Relaxed structures from a DFT study of interstitial H near the interface of GeO2 on Ge(001)

They can include metastable forms and reference structures, such as a clean host or a free molecule. Learned potentials proposed many of the starting structures, and made any amorphous part.

A periodic cell (Ge248H13O126, net moment 1 μB), relaxed in HSE06:
387
Lattice="11.3532 11.3532 0 -11.3532 11.3532 0 0.4811 -0.3806 28.5721" pbc="T T T"
H -7.029 9.302 0.064
H 4.322 9.301 0.059
O -6.342 16.183 0.138
O 5.001 16.205 0.132
O -5.556 11.903 0.572
O 5.804 11.906 0.574
O -2.78 8.249 0.803
O -8.2 14.186 0.848
O 3.149 14.199 0.834
O -2.773 19.597 0.812
H -0.195 5.443 1.029
H -0.199 16.801 1.034
Ge 2.016 7.429 1.292
Ge -1.594 9.484 1.318
Ge -4.161 12.716 1.318
Ge 7.2 12.717 1.319
Ge 2.017 18.782 1.301
Ge -1.589 20.832 1.333
Ge -9.389 13.008 1.45
Ge 1.959 13.02 1.432
Ge -1.172 4.376 1.529
Ge -7.5 9.171 1.496
Ge 3.852 9.172 1.491
Ge -7.083 15.385 1.527
Ge 4.268 15.393 1.518
Ge -1.174 15.731 1.532
Ge -3.903 7.124 1.652
Ge -3.9 18.473 1.658
Ge 0.186 8.398 2.662
Ge -8.308 11.179 2.717
Ge -2.754 11.201 2.655
Ge 3.037 11.189 2.694
Ge 8.6 11.199 2.66
Ge 0.189 19.744 2.676
Ge 0.167 2.755 2.753
Ge 2.931 5.643 2.757
Ge -5.453 14.135 2.838
Ge 0.167 14.11 2.751
Ge 5.897 14.14 2.829
Ge 2.932 16.995 2.762
Ge -5.621 8.365 2.859
Ge 5.732 8.365 2.854
Ge -2.622 5.601 3.022
Ge -2.619 16.95 3.03
Ge 1.509 9.897 4.135
Ge -1.286 12.623 4.086
Ge 4.471 12.61 4.15
Ge 10.066 12.621 4.088
Ge 1.538 4.201 4.19
Ge -9.839 9.882 4.154
Ge -4.172 9.871 4.17
Ge 7.179 9.868 4.17
Ge -6.87 12.606 4.166
Ge 1.536 15.552 4.192
Ge -4.107 4.172 4.307
Ge 4.395 6.918 4.272
Ge -1.149 7.048 4.265
Ge -4.101 15.519 4.314
Ge 4.394 18.27 4.277
Ge -1.145 18.393 4.275
Ge -8.339 14.086 5.532
Ge 3.011 14.086 5.533
Ge -2.651 2.698 5.593
Ge -8.396 8.428 5.585
Ge 2.958 8.448 5.558
Ge -2.686 8.463 5.57
Ge 0.103 11.264 5.593
Ge 5.832 11.258 5.649
Ge -2.643 14.047 5.603
Ge -2.684 19.813 5.57
Ge 0.104 22.614 5.594
Ge 0.194 5.593 5.681
Ge -5.502 11.257 5.668
Ge -5.542 16.904 5.707
Ge 0.196 16.936 5.694
Ge 5.808 16.906 5.711
Ge -1.258 4.147 7.021
Ge -4.088 7.031 7.011
Ge 1.602 7.039 7.04
Ge -6.954 9.823 7.02
Ge 4.397 9.823 7.017
Ge -1.3 9.858 7.041
Ge 10.056 9.852 7.039
Ge -9.791 12.695 6.961
Ge 1.565 12.691 6.966
Ge 7.26 12.673 7.028
Ge -1.251 15.49 7.038
Ge -4.084 18.379 7.01
Ge -4.067 12.669 7.056
Ge -6.962 15.464 7.058
Ge 4.385 15.466 7.062
Ge 1.604 18.361 7.075
Ge 0.174 2.744 8.43
Ge -2.686 5.59 8.411
Ge 3.006 5.609 8.439
Ge 0.139 8.425 8.436
Ge 5.844 8.418 8.446
Ge -8.381 11.269 8.391
Ge 2.975 11.267 8.397
Ge 0.181 14.084 8.45
Ge -2.684 16.938 8.417
Ge 0.138 19.768 8.446
Ge -5.514 8.422 8.451
Ge -2.685 11.259 8.505
Ge 8.639 11.261 8.459
Ge -5.507 14.071 8.46
Ge 5.838 14.074 8.455
Ge 3.006 16.926 8.493
Ge -1.28 1.336 9.828
Ge -4.104 4.187 9.829
Ge 1.569 4.205 9.832
Ge -1.282 6.997 9.849
Ge -9.769 9.842 9.821
Ge 1.584 9.839 9.825
Ge -6.964 12.656 9.838
Ge 4.393 12.658 9.842
Ge -4.095 15.532 9.839
Ge -6.909 7.001 9.891
Ge 4.448 6.987 9.875
Ge -4.128 9.84 9.908
Ge 7.241 9.835 9.893
Ge -1.228 12.672 9.889
Ge 1.58 15.495 9.899
Ge -1.277 18.337 9.863
Ge -2.666 2.799 11.238
Ge 3.026 2.81 11.212
Ge 11.475 11.23 11.191
Ge -2.655 14.142 11.249
Ge 5.846 5.547 11.301
Ge -5.504 5.558 11.299
Ge 0.137 5.586 11.271
Ge -2.687 8.403 11.299
Ge 3.02 8.442 11.252
Ge 8.673 8.404 11.305
Ge -8.344 8.454 11.277
Ge 0.198 11.225 11.281
Ge 5.778 11.247 11.281
Ge -5.592 11.251 11.309
Ge 3.023 14.073 11.311
Ge 0.142 16.923 11.286
Ge 1.436 1.472 12.441
Ge 1.598 7.008 12.627
Ge -4.141 12.741 12.584
Ge 7.208 12.748 12.574
Ge 1.6 18.353 12.639
Ge 4.427 4.14 12.745
Ge -1.28 4.195 12.724
Ge -4.096 6.966 12.719
Ge 7.234 6.98 12.716
Ge -1.213 9.803 12.69
Ge 10.147 9.818 12.69
Ge 1.631 12.607 12.716
Ge -1.253 15.513 12.741
Ge 4.436 15.503 12.737
Ge -6.936 9.797 12.805
Ge 4.382 9.841 12.758
H -9.074 11.925 13.585
Ge -2.72 11.311 13.9
Ge 8.633 11.321 13.893
Ge 0.178 2.737 14.047
Ge 2.974 5.606 14.084
Ge 0.249 8.378 14.122
Ge 5.783 8.377 14.142
Ge 0.221 14.037 14.08
Ge 5.863 14.07 14.147
Ge -2.688 16.954 14.146
Ge 2.982 16.956 14.092
Ge 0.257 19.735 14.126
Ge -2.679 5.608 14.157
Ge -5.541 8.331 14.156
Ge -5.496 14.043 14.163
Ge 2.997 11.238 14.274
Ge -8.102 10.959 14.638
Ge -4.027 9.841 15.32
Ge 7.314 9.867 15.315
Ge -1.285 12.609 15.377
Ge 10.096 12.6 15.357
Ge 1.647 4.092 15.467
Ge -1.15 6.947 15.544
Ge 1.626 15.476 15.483
Ge -1.183 18.324 15.525
Ge -4.074 4.155 15.563
Ge 4.278 7.031 15.611
Ge 4.522 12.62 15.646
Ge -4.095 15.519 15.559
Ge 4.29 18.367 15.629
Ge 1.562 9.775 15.718
Ge -6.687 12.59 15.8
Ge 1.564 20.999 15.845
Ge -2.161 8.923 16.556
Ge 9.178 8.946 16.559
Ge -0.456 10.768 16.718
Ge 10.914 10.767 16.73
Ge -2.376 2.877 16.781
Ge -2.393 14.255 16.787
Ge 3.355 3.02 16.926
Ge 0.027 5.245 16.873
Ge 5.641 5.462 16.876
Ge 6.029 11.137 16.901
Ge 3.333 14.389 16.911
Ge -0.003 16.639 16.861
Ge 5.656 16.793 16.883
Ge -5.191 11.083 17.021
O -1.23 4.089 17.315
Ge 2.958 8.397 17.276
O -1.243 15.469 17.31
Ge 2.958 19.65 17.368
O 4.475 4.277 17.506
O 4.502 15.592 17.504
H 6.922 11.987 17.804
H -4.224 11.8 17.961
H 0.633 5.634 18.201
O -4.96 6.399 18.185
O 6.4 6.415 18.169
O -2.91 8.774 18.164
O 8.463 8.756 18.174
H 0.608 17.052 18.179
O -2.873 13.537 18.333
O 8.475 13.508 18.319
O 2.526 2.474 18.388
Ge -6.632 9.685 18.406
Ge 4.714 9.718 18.386
O -0.518 11.478 18.352
O 10.83 11.488 18.359
O 2.546 13.807 18.382
O 2.109 7.428 18.569
O 2.173 18.7 18.723
O -0.651 7.468 19.343
O -7.379 11.043 19.265
O 3.968 11.058 19.263
O -0.638 18.792 19.402
O -5.818 8.702 19.642
O 5.541 8.726 19.605
O 6.752 15.231 19.566
O -4.603 15.255 19.567
Ge -4.973 7.184 19.747
Ge 6.378 7.204 19.729
Ge -2.135 8.362 19.663
O 1.116 9.704 19.7
Ge -2.12 19.702 19.678
O 1.111 21.035 19.653
Ge 0.978 7.971 19.8
Ge -3.095 14.385 19.831
Ge 8.256 14.352 19.82
Ge 11.103 10.749 19.905
Ge -0.261 10.76 19.91
Ge 0.989 19.309 19.865
Ge 2.62 2.949 20.061
Ge 2.621 14.299 20.051
O -1.713 3.975 20.193
O -1.716 15.368 20.204
O 3.859 4.147 20.282
O 3.864 15.491 20.284
O -3.371 7.429 20.438
O 7.972 7.439 20.442
O 1.124 15.084 20.436
O 1.128 3.729 20.471
O -1.625 9.817 20.493
O 9.737 9.814 20.496
Ge 5.518 15.737 20.714
Ge -5.842 15.758 20.711
O -5.692 6.105 20.931
O 5.639 6.13 20.907
Ge -7.361 11.565 20.913
Ge 3.982 11.566 20.916
O 0.209 0.653 20.98
O 0.172 12.038 20.971
O -8.452 12.907 21.057
O 2.887 12.905 21.056
O 8.038 13.236 21.139
O -3.313 13.269 21.15
Ge -0.385 3.859 21.313
O 5.602 12.04 21.345
O -5.742 12.054 21.336
Ge -0.372 15.24 21.304
O 1.252 7.533 21.465
O 1.238 18.978 21.557
O -7.827 10.225 21.911
O 3.521 10.22 21.908
O -0.437 5.372 22.126
Ge -4.773 13.27 22.108
Ge 6.585 13.251 22.107
O -0.398 16.759 22.107
O -5.463 14.877 22.169
O 5.896 14.856 22.172
O -0.654 2.683 22.561
O -5.674 8.386 22.589
O 5.683 8.39 22.593
Ge -0.086 12.43 22.646
O -0.637 14.076 22.564
Ge -0.07 1.049 22.652
Ge 0.432 6.704 22.779
Ge 0.434 18.079 22.828
Ge -6.916 9.487 23.192
Ge 4.435 9.487 23.189
O -1.254 11.326 23.257
O 10.131 11.281 23.263
O 3.413 2.876 23.64
O -0.905 7.528 23.599
O 3.399 14.234 23.62
O -0.917 18.88 23.641
O 1.33 0.989 23.688
O -3.65 6.407 23.708
O 1.315 12.344 23.68
O -4.37 12.888 23.74
O 6.992 12.873 23.739
O -3.655 17.755 23.72
Ge -5.236 7.158 23.778
Ge 6.114 7.159 23.782
O 1.713 6.263 23.883
O 1.711 17.618 23.928
H 3.931 3.579 24.041
O 4.67 6.136 23.979
H 3.925 14.929 24.026
O 4.673 17.489 23.99
O -8.1 8.62 24.133
O 3.247 8.619 24.122
O -6.293 10.812 24.141
O 5.056 10.808 24.145
Ge 2.114 2.249 24.604
Ge -2.115 6.713 24.597
Ge 3.188 6.933 24.558
O -3.411 10.382 24.622
O 7.941 10.368 24.615
Ge -4.777 11.465 24.648
Ge 6.578 11.454 24.648
Ge 2.112 13.597 24.595
Ge -2.128 18.053 24.623
Ge 3.198 18.29 24.58
O 0.977 3.532 24.895
Ge -1.807 11.075 24.897
Ge 9.545 11.059 24.896
O 0.981 14.878 24.911
O -1.315 5.248 25.12
O -1.316 16.585 25.122
O -5.309 8.223 25.172
O 6.038 8.217 25.18
O -0.881 9.784 25.591
O 10.441 9.769 25.629
H -1.818 12.338 25.732
H 9.533 12.338 25.71
Ge -0.122 4.306 25.983
O -2.621 7.625 26.012
O -8.546 12.892 26.038
O 2.823 12.872 26.011
Ge -0.119 15.655 25.993
O -2.638 18.949 26.044
O 3.073 6.697 26.286
O -4.934 12.024 26.294
O 6.425 12.017 26.293
O 3.091 18.058 26.309
Ge -4.253 8.011 26.525
Ge 7.083 8.002 26.541
O -9.677 10.238 26.464
O 1.694 10.215 26.477
O -0.982 3.014 26.8
O -0.978 14.365 26.813
O 0.478 7.75 26.943
Ge 0.184 9.459 26.902
O 0.491 19.107 26.947
Ge 0.185 20.814 26.916
Ge -8.693 11.52 27.082
Ge 2.663 11.518 27.075
O 0.842 5.114 27.205
O 0.847 16.471 27.209
O -4.946 6.608 27.281
O 6.379 6.61 27.306
Ge 1.734 6.622 27.433
Ge 1.74 17.976 27.444
O 6.892 9.449 27.494
O -4.457 9.452 27.487
O -7.157 10.775 27.453
O 4.198 10.784 27.467
Ge -5.42 10.931 27.55
Ge 5.935 10.932 27.554
O -3.251 4.338 27.676
O -3.245 15.703 27.672
Ge -2.001 3.228 28.217
Ge -2.005 14.585 28.222
Ge -4.408 5.416 28.44
O -0.519 9.922 28.436
Ge -4.41 16.765 28.447
O -9.557 12.006 28.516
O 1.787 12.03 28.493
O -0.5 21.272 28.459
O -2.75 13.021 28.552
O 8.616 13.014 28.552

A periodic cell (Ge248H13O126, charge -1), relaxed in HSE06:
387
Lattice="11.3532 11.3532 0 -11.3532 11.3532 0 0.4811 -0.3806 28.5721" pbc="T T T"
H -7.03 9.3 0.063
H 4.331 9.289 0.054
O -6.339 16.18 0.138
O 5.009 16.196 0.133
O -5.55 11.898 0.568
O 5.806 11.902 0.573
O -2.774 8.244 0.806
O -8.196 14.182 0.846
O 3.155 14.192 0.837
O -2.772 19.595 0.811
H -0.189 5.435 1.026
H -0.196 16.794 1.024
Ge 2.022 7.424 1.292
Ge -1.588 9.479 1.326
Ge -4.156 12.711 1.319
Ge 7.204 12.713 1.317
Ge 2.02 18.778 1.301
Ge -1.586 20.829 1.332
Ge -9.384 13.003 1.45
Ge 1.967 13.012 1.441
Ge -1.165 4.368 1.528
Ge -7.496 9.167 1.496
Ge 3.86 9.164 1.487
Ge -7.079 15.38 1.528
Ge 4.274 15.387 1.521
Ge -1.168 15.726 1.533
Ge -3.897 7.119 1.655
Ge -3.895 18.47 1.66
Ge 0.194 8.39 2.666
Ge -8.303 11.174 2.718
Ge -2.749 11.197 2.658
Ge 3.054 11.179 2.696
Ge 8.604 11.196 2.66
Ge 0.193 19.742 2.676
Ge 0.172 2.749 2.755
Ge 2.936 5.638 2.759
Ge -5.449 14.13 2.839
Ge 0.173 14.106 2.754
Ge 5.905 14.134 2.83
Ge 2.937 16.991 2.762
Ge -5.617 8.36 2.86
Ge 5.736 8.36 2.858
Ge -2.614 5.592 3.022
Ge -2.614 16.947 3.03
Ge 1.527 9.886 4.135
Ge -1.281 12.618 4.089
Ge 10.072 12.615 4.091
Ge 1.544 4.194 4.194
Ge -9.833 9.877 4.156
Ge -4.167 9.865 4.173
Ge 7.185 9.865 4.173
Ge -6.865 12.601 4.17
Ge 4.487 12.601 4.155
Ge 1.543 15.548 4.196
Ge -4.097 4.162 4.307
Ge 4.399 6.912 4.275
Ge -1.139 7.036 4.266
Ge -4.096 15.515 4.313
Ge 4.399 18.265 4.278
Ge -1.14 18.39 4.277
Ge -8.335 14.08 5.537
Ge 3.021 14.076 5.529
Ge -2.642 2.691 5.599
Ge -8.389 8.423 5.587
Ge 2.964 8.435 5.571
Ge -2.676 8.455 5.566
Ge 0.123 11.258 5.583
Ge -2.64 14.044 5.605
Ge -2.679 19.81 5.573
Ge 0.111 22.609 5.598
Ge 0.201 5.582 5.689
Ge -5.497 11.252 5.672
Ge 5.851 11.254 5.663
Ge -5.537 16.899 5.709
Ge 0.202 16.933 5.696
Ge 5.817 16.896 5.705
Ge -1.25 4.135 7.03
Ge -4.079 7.019 7.005
Ge -6.949 9.817 7.025
Ge -1.272 9.847 7.022
Ge 4.404 9.819 7.021
Ge -9.784 12.687 6.97
Ge 1.572 12.689 6.966
Ge -1.248 15.488 7.039
Ge -4.08 18.375 7.012
Ge -1.289 21.2 7.043
Ge 1.61 7.021 7.056
Ge -4.062 12.665 7.059
Ge 7.285 12.665 7.051
Ge -6.955 15.457 7.062
Ge 4.397 15.452 7.055
Ge 1.609 18.358 7.078
Ge 0.184 2.737 8.444
Ge -2.679 5.582 8.414
Ge -5.497 8.414 8.441
Ge 0.142 8.412 8.444
Ge 5.85 8.418 8.448
Ge -8.37 11.268 8.401
Ge 2.979 11.264 8.397
Ge -2.681 16.936 8.42
Ge 3.013 5.588 8.459
Ge -2.645 11.254 8.473
Ge 8.674 11.257 8.49
Ge -5.51 14.063 8.47
Ge 0.19 14.087 8.45
Ge 5.848 14.068 8.461
Ge 3.016 16.91 8.477
Ge 0.144 19.767 8.452
Ge -4.09 4.177 9.838
Ge -9.763 9.84 9.828
Ge 1.585 9.838 9.825
Ge 4.395 12.656 9.844
Ge -4.094 15.531 9.841
Ge -1.232 1.32 9.875
Ge 1.588 4.175 9.859
Ge -6.898 6.978 9.867
Ge -1.276 6.98 9.864
Ge 4.453 6.987 9.876
Ge -4.074 9.835 9.858
Ge 7.248 9.833 9.898
Ge -6.961 12.652 9.86
Ge -1.222 12.675 9.883
Ge 1.584 15.502 9.9
Ge -1.277 18.336 9.866
Ge -2.655 2.785 11.249
Ge -8.346 8.41 11.243
Ge -2.652 14.14 11.249
Ge 2.995 2.752 11.278
Ge -5.502 5.55 11.295
Ge 5.843 5.547 11.304
Ge 0.144 5.565 11.276
Ge -2.688 8.398 11.296
Ge 3.016 8.438 11.251
Ge 8.674 8.403 11.31
Ge -5.535 11.217 11.251
Ge 0.198 11.226 11.279
Ge 5.78 11.245 11.282
Ge 11.519 11.21 11.269
Ge 3.023 14.075 11.31
Ge 0.149 16.934 11.294
Ge 1.548 1.32 12.643
Ge 1.594 7.004 12.627
Ge -4.152 12.748 12.574
Ge 7.21 12.738 12.582
Ge 4.432 4.135 12.746
Ge -1.253 4.16 12.741
Ge -4.118 6.974 12.723
Ge 7.233 6.98 12.714
Ge -6.903 9.761 12.69
Ge -1.218 9.805 12.686
Ge 10.155 9.782 12.716
Ge 1.627 12.612 12.715
Ge -1.253 15.523 12.736
Ge 4.431 15.507 12.739
Ge 1.579 18.38 12.66
Ge 4.377 9.84 12.755
H -7.018 12.577 12.841
Ge -7.922 11.666 13.825
Ge -2.72 11.328 13.885
Ge 8.636 11.307 13.894
Ge 0.183 2.674 14.102
Ge -2.682 5.598 14.148
Ge 2.971 5.602 14.08
Ge 0.239 8.376 14.118
Ge 5.775 8.376 14.138
Ge 0.221 14.05 14.078
Ge 5.86 14.07 14.144
Ge -2.654 16.997 14.146
Ge 2.986 16.976 14.086
Ge -5.573 8.343 14.167
Ge -5.444 14.105 14.182
Ge 0.315 19.801 14.198
Ge 2.992 11.24 14.271
Ge -4.054 9.876 15.3
Ge 7.309 9.854 15.313
Ge -1.294 12.627 15.37
Ge 10.075 12.554 15.406
Ge 1.624 4.113 15.476
Ge -1.18 6.962 15.542
Ge 1.628 15.495 15.474
Ge -1.156 18.354 15.523
Ge -4.09 4.162 15.563
Ge 4.269 7.032 15.607
Ge 4.514 12.623 15.646
Ge -4.052 15.58 15.559
Ge 1.549 9.778 15.711
Ge -9.632 9.933 15.69
Ge -6.748 12.67 15.722
Ge 4.246 18.402 15.656
Ge -2.195 8.948 16.541
Ge 9.171 8.95 16.568
Ge 10.964 10.705 16.73
Ge -0.472 10.779 16.704
Ge -2.399 2.865 16.778
Ge -2.384 14.282 16.787
Ge 3.34 3.061 16.921
Ge -0.008 5.257 16.872
Ge 5.648 5.48 16.877
Ge -5.334 11.084 16.944
Ge 6.023 11.133 16.891
Ge 3.325 14.402 16.904
Ge 0.002 16.654 16.86
Ge 5.635 16.816 16.869
O -1.253 4.086 17.302
Ge 2.947 8.401 17.268
O -1.19 15.441 17.336
Ge 2.818 19.731 17.311
O 4.482 4.295 17.511
O 4.502 15.595 17.5
H 6.912 11.981 17.801
H -4.431 11.896 17.873
H 0.587 5.639 18.209
O -4.943 6.381 18.183
O 6.388 6.428 18.185
O 8.436 8.747 18.179
O -2.926 8.792 18.157
H 0.631 17.062 18.172
O -0.524 11.488 18.342
O -2.89 13.544 18.32
O 8.456 13.51 18.328
O 2.527 2.494 18.386
Ge -6.713 9.658 18.371
Ge 4.7 9.725 18.381
O 10.816 11.464 18.353
O 2.535 13.823 18.38
O 2.092 7.429 18.559
O 2.135 18.738 18.712
O -0.67 7.478 19.345
O -7.385 11.048 19.255
O 3.961 11.071 19.262
O -0.664 18.81 19.431
O -5.835 8.71 19.601
O 5.51 8.734 19.615
O 6.739 15.232 19.574
O -4.613 15.259 19.571
Ge -4.99 7.198 19.726
Ge 6.361 7.219 19.741
Ge -2.153 8.379 19.655
O 1.107 9.708 19.689
Ge -2.146 19.722 19.687
O 1.096 21.055 19.741
Ge 0.964 7.976 19.789
Ge -3.109 14.38 19.823
Ge 8.245 14.358 19.823
Ge -0.268 10.767 19.896
Ge 11.074 10.765 19.912
Ge 0.969 19.323 19.874
Ge 2.611 14.311 20.047
Ge 2.612 2.952 20.06
O -1.72 3.981 20.193
O -1.731 15.362 20.212
O 3.849 4.15 20.3
O 3.85 15.506 20.29
O -3.392 7.454 20.432
O 1.123 3.735 20.482
O 7.948 7.463 20.463
O -1.635 9.832 20.485
O 9.701 9.837 20.505
O 1.115 15.088 20.454
Ge -5.849 15.765 20.715
Ge 5.506 15.753 20.713
O -5.702 6.121 20.922
O 5.629 6.136 20.92
Ge -7.375 11.562 20.9
Ge 3.976 11.578 20.912
O 0.15 0.696 20.974
O 0.176 12.036 20.965
O -8.47 12.902 21.049
O 2.883 12.918 21.055
O -3.329 13.26 21.14
O 8.031 13.255 21.155
Ge -0.394 3.868 21.313
O -5.762 12.053 21.348
Ge -0.388 15.232 21.311
O 5.594 12.052 21.353
O 1.244 7.546 21.457
O 1.244 18.936 21.553
O -7.838 10.227 21.909
O 3.514 10.234 21.91
O -0.449 5.389 22.115
Ge -4.785 13.27 22.102
Ge 6.572 13.269 22.112
O -0.421 16.737 22.142
O -5.466 14.88 22.172
O 5.88 14.873 22.176
O -0.66 2.713 22.583
O -5.678 8.394 22.586
O 5.678 8.401 22.593
Ge -0.084 12.42 22.64
O -0.653 14.059 22.564
Ge -0.096 1.07 22.652
Ge 0.426 6.716 22.769
Ge 0.428 18.065 22.828
Ge -6.925 9.49 23.186
Ge 4.428 9.496 23.187
O -1.237 11.301 23.254
O 10.107 11.304 23.271
O 3.407 2.864 23.628
O -0.908 7.536 23.6
O 3.4 14.232 23.626
O -0.918 18.878 23.641
O 1.308 0.992 23.685
O -3.653 6.41 23.7
O 1.318 12.342 23.676
O -4.376 12.886 23.735
O 6.975 12.886 23.746
O -3.661 17.758 23.719
Ge -5.241 7.16 23.768
Ge 6.108 7.163 23.775
O 1.706 6.268 23.873
O 1.702 17.614 23.939
H 3.92 3.576 24.021
O 4.663 6.14 23.969
H 3.918 14.936 24.027
O 4.669 17.491 23.982
O -8.106 8.62 24.127
O 3.24 8.623 24.117
O -6.301 10.806 24.148
O 5.047 10.81 24.153
Ge 2.107 2.244 24.597
Ge -2.118 6.712 24.59
Ge 3.181 6.937 24.55
O -3.414 10.38 24.608
O 7.931 10.376 24.622
Ge -4.781 11.463 24.641
Ge 2.107 13.598 24.594
Ge -2.132 18.053 24.619
Ge 3.192 18.291 24.576
Ge 6.568 11.463 24.65
O 0.99 3.54 24.902
Ge -1.811 11.071 24.889
Ge 9.536 11.065 24.906
O 0.971 14.876 24.901
O -1.316 5.246 25.109
O -1.328 16.586 25.132
O -5.311 8.217 25.169
O 6.029 8.213 25.18
O -0.9 9.784 25.608
O 10.444 9.773 25.622
H -1.824 12.343 25.711
H 9.521 12.333 25.733
Ge -0.124 4.309 25.979
O -2.625 7.615 26.01
O -8.549 12.883 26.027
O 2.812 12.881 26.018
Ge -0.122 15.656 25.991
O -2.641 18.956 26.037
O 3.069 6.694 26.277
O -4.929 12.018 26.29
O 6.416 12.021 26.297
O 3.092 18.063 26.307
Ge -4.257 8.003 26.522
Ge 7.079 7.999 26.537
O -9.674 10.229 26.467
O 1.684 10.228 26.469
O -0.982 3.015 26.794
O -0.976 14.363 26.812
O 0.483 7.756 26.938
Ge 0.181 9.463 26.907
O 0.487 19.104 26.945
Ge 0.183 20.811 26.913
Ge -8.692 11.516 27.079
Ge 2.659 11.521 27.078
O 0.833 5.121 27.203
O 0.852 16.468 27.202
O -4.948 6.602 27.283
O 6.383 6.604 27.304
Ge 1.734 6.623 27.431
O -7.154 10.774 27.45
Ge 1.741 17.976 27.441
O -4.457 9.445 27.483
O 6.888 9.447 27.49
O 4.193 10.781 27.465
Ge -5.417 10.927 27.547
Ge 5.931 10.93 27.555
O -3.245 4.338 27.675
O -3.243 15.698 27.674
Ge -1.996 3.225 28.216
Ge -2.001 14.581 28.224
Ge -4.404 5.413 28.443
O -0.511 9.921 28.446
Ge -4.407 16.762 28.45
O -9.553 12.006 28.512
O 1.79 12.023 28.503
O 8.617 13.011 28.546
O -0.504 21.27 28.455
O -2.745 13.016 28.551
